Relaxed surfaces of TbCoGe3 (I4mm)

Miller indices refer to the conventional cell with roughly a = 4.2 Å, c = 9.8 Å. A slab's termination, or an adsorbate's site, needn't be the most stable one. Unless it was free, the lattice is the bulk crystal's, which may come from another functional.

A (100) slab (4 Co, 12 Ge and 4 Tb atoms), relaxed in RPBE:
20
Lattice="4.3093 0 0 0 9.9061 0 0 0 21.844" pbc="T T F"
Ge 0 7.472 7.509
Ge 2.155 9.206 7.501
Ge 0 2.503 7.598
Co 2.155 1.579 7.875
Tb 2.155 4.846 8.022
Ge 2.155 7.532 9.696
Co 0 6.557 9.77
Tb 0 9.876 9.792
Ge 2.155 2.495 9.947
Ge 0 4.264 9.931
Ge 0 7.448 11.897
Ge 2.155 9.217 11.913
Co 2.155 1.604 12.074
Ge 0 2.579 12.148
Tb 2.155 4.923 12.052
Tb 0 9.799 13.822
Co 0 6.532 13.969
Ge 2.155 7.456 14.246
Ge 2.155 2.519 14.335
Ge 0 4.253 14.343

A (100) slab with C added as an adsorbate (1 C, 8 Co, 24 Ge and 8 Tb atoms), relaxed in RPBE with the first 20 atoms held:
41
Lattice="8.6187 0 0 0 9.9061 0 0 0 21.844" pbc="T T F"
Ge 0 2.503 6.348
Ge 4.309 2.503 6.348
Ge 0 7.472 6.259
Ge 4.309 7.472 6.259
Ge 2.155 9.206 6.251
Ge 6.464 9.206 6.251
Co 2.155 1.579 6.625
Co 6.464 1.579 6.625
Tb 2.155 4.846 6.772
Tb 6.464 4.846 6.772
Ge 2.155 7.532 8.446
Ge 6.464 7.532 8.446
Co 0 6.557 8.52
Co 4.309 6.557 8.52
Tb 0 9.876 8.542
Tb 4.309 9.876 8.542
Ge 2.155 2.495 8.697
Ge 6.464 2.495 8.697
Ge 0 4.264 8.681
Ge 4.309 4.264 8.681
Tb 2.155 4.85 10.745
Ge 4.319 7.444 10.67
Ge 8.609 7.444 10.67
Ge 2.155 9.231 10.689
Ge 6.464 9.195 10.669
Co 2.155 1.608 10.819
Co 6.464 1.601 10.83
Tb 6.464 4.892 10.816
Ge 4.312 2.575 10.874
Ge 8.616 2.575 10.874
Tb 4.359 9.864 12.603
Tb 8.569 9.864 12.603
Co 0.381 6.463 12.746
Co 3.928 6.463 12.746
C 2.155 6.261 12.824
Ge 6.464 7.409 12.877
Ge 2.155 2.496 13.108
Ge 6.464 2.508 13.119
Ge 0.006 4.141 13.134
Ge 4.304 4.141 13.134
Ge 2.155 8.108 13.562

A (100) slab with C added as an adsorbate (1 C, 8 Co, 24 Ge and 8 Tb atoms), relaxed in RPBE with the first 20 atoms held:
41
Lattice="8.6187 0 0 0 9.9061 0 0 0 21.844" pbc="T T F"
Ge 0 2.503 6.348
Ge 4.309 2.503 6.348
Ge 0 7.472 6.259
Ge 4.309 7.472 6.259
Ge 2.155 9.206 6.251
Ge 6.464 9.206 6.251
Co 2.155 1.579 6.625
Co 6.464 1.579 6.625
Tb 2.155 4.846 6.772
Tb 6.464 4.846 6.772
Ge 2.155 7.532 8.446
Ge 6.464 7.532 8.446
Co 0 6.557 8.52
Co 4.309 6.557 8.52
Tb 0 9.876 8.542
Tb 4.309 9.876 8.542
Ge 2.155 2.495 8.697
Ge 6.464 2.495 8.697
Ge 0 4.264 8.681
Ge 4.309 4.264 8.681
Ge 0.03 7.458 10.637
Ge 4.279 7.458 10.637
Ge 6.464 9.213 10.573
Tb 2.155 4.963 10.737
Ge 2.155 9.235 10.709
Co 2.155 1.614 10.834
Tb 6.464 4.945 10.768
Co 6.464 1.629 10.94
Ge 0.025 2.62 10.884
Ge 4.285 2.62 10.885
Tb 4.423 9.82 12.61
Tb 8.505 9.82 12.609
Co 0 6.55 12.71
Co 4.31 6.55 12.71
C 6.464 1.003 12.964
Ge 2.155 7.365 13.031
Ge 6.464 7.374 12.969
Ge 2.155 2.555 13.093
Ge 0.165 4.331 13.116
Ge 4.145 4.331 13.116
Ge 6.464 2.896 13.175

A (100) slab (8 Co, 24 Ge and 8 Tb atoms), relaxed in RPBE with the first 20 atoms held:
40
Lattice="8.6187 0 0 0 9.9061 0 0 0 21.844" pbc="T T F"
Ge 0 2.503 6.348
Ge 4.309 2.503 6.348
Ge 0 7.472 6.259
Ge 4.309 7.472 6.259
Ge 2.155 9.206 6.251
Ge 6.464 9.206 6.251
Co 2.155 1.579 6.625
Co 6.464 1.579 6.625
Tb 2.155 4.846 6.772
Tb 6.464 4.846 6.772
Ge 2.155 7.532 8.446
Ge 6.464 7.532 8.446
Co 0 6.557 8.52
Co 4.309 6.557 8.52
Tb 0 9.876 8.542
Tb 4.309 9.876 8.542
Ge 2.155 2.495 8.697
Ge 6.464 2.495 8.697
Ge 0 4.264 8.681
Ge 4.309 4.264 8.681
Ge 0 7.446 10.647
Ge 4.31 7.446 10.647
Ge 2.155 9.222 10.666
Ge 6.464 9.221 10.667
Co 2.155 1.609 10.826
Co 6.464 1.607 10.825
Tb 2.155 4.925 10.801
Tb 6.464 4.923 10.8
Ge 0 2.581 10.906
Ge 4.31 2.581 10.906
Tb 0 9.789 12.577
Tb 4.309 9.789 12.577
Co 0 6.533 12.72
Co 4.309 6.533 12.72
Ge 2.155 7.466 13.002
Ge 6.464 7.462 13.004
Ge 2.155 2.517 13.088
Ge 6.464 2.516 13.089
Ge 4.311 4.255 13.093
Ge 8.617 4.255 13.093

A (100) slab with CH3 added as an adsorbate (1 C, 8 Co, 24 Ge, 3 H and 8 Tb atoms), relaxed in RPBE with the first 20 atoms held:
44
Lattice="8.6187 0 0 0 9.9061 0 0 0 21.844" pbc="T T F"
Ge 0 2.503 6.348
Ge 4.309 2.503 6.348
Ge 0 7.472 6.259
Ge 4.309 7.472 6.259
Ge 2.155 9.206 6.251
Ge 6.464 9.206 6.251
Co 2.155 1.579 6.625
Co 6.464 1.579 6.625
Tb 2.155 4.846 6.772
Tb 6.464 4.846 6.772
Ge 2.155 7.532 8.446
Ge 6.464 7.532 8.446
Co 0 6.557 8.52
Co 4.309 6.557 8.52
Tb 0 9.876 8.542
Tb 4.309 9.876 8.542
Ge 2.155 2.495 8.697
Ge 6.464 2.495 8.697
Ge 0 4.264 8.681
Ge 4.309 4.264 8.681
Ge 0 7.467 10.632
Ge 4.309 7.412 10.662
Ge 2.164 9.21 10.661
Ge 6.455 9.21 10.661
Co 2.154 1.592 10.816
Co 6.465 1.593 10.816
Ge 0 2.546 10.841
Ge 4.309 2.586 10.892
Tb 2.107 4.91 10.873
Tb 6.512 4.91 10.873
Tb 0 9.809 12.578
Tb 4.309 9.822 12.575
Co 4.31 6.507 12.736
Co 0 6.555 12.696
Ge 2.164 7.487 12.977
Ge 6.456 7.487 12.977
Ge 2.105 2.487 13.069
Ge 6.515 2.488 13.07
Ge 4.31 4.204 13.103
Ge 0.001 4.267 13.384
C 0.004 4.351 15.423
H 0.904 4.888 15.75
H 0.001 3.338 15.844
H 7.728 4.894 15.753

A (100) slab with CH3 added as an adsorbate (1 C, 8 Co, 24 Ge, 3 H and 8 Tb atoms), relaxed in RPBE with the first 20 atoms held:
44
Lattice="8.6187 0 0 0 9.9061 0 0 0 21.844" pbc="T T F"
Ge 0 2.503 6.348
Ge 4.309 2.503 6.348
Ge 0 7.472 6.259
Ge 4.309 7.472 6.259
Ge 2.155 9.206 6.251
Ge 6.464 9.206 6.251
Co 2.155 1.579 6.625
Co 6.464 1.579 6.625
Tb 2.155 4.846 6.772
Tb 6.464 4.846 6.772
Ge 2.155 7.532 8.446
Ge 6.464 7.532 8.446
Co 0 6.557 8.52
Co 4.309 6.557 8.52
Tb 0 9.876 8.542
Tb 4.309 9.876 8.542
Ge 2.155 2.495 8.697
Ge 6.464 2.495 8.697
Ge 0 4.264 8.681
Ge 4.309 4.264 8.681
Ge 4.31 7.442 10.637
Ge 0 7.404 10.718
Ge 2.146 9.2 10.656
Ge 6.473 9.2 10.656
Co 2.147 1.589 10.825
Co 6.472 1.589 10.825
Ge 0 2.556 10.824
Tb 2.174 4.908 10.802
Tb 6.445 4.908 10.803
Ge 4.309 2.563 10.887
Tb 4.309 9.798 12.558
Tb 0 9.869 12.574
Co 4.31 6.506 12.696
Co 0 6.515 12.926
Ge 2.184 7.484 12.935
Ge 6.435 7.484 12.936
Ge 0 4.2 12.992
Ge 2.157 2.496 13.094
Ge 6.462 2.496 13.094
Ge 4.309 4.232 13.094
C 0.002 6.613 14.985
H 0.894 6.113 15.389
H 7.728 6.115 15.39
H 0.004 7.651 15.352
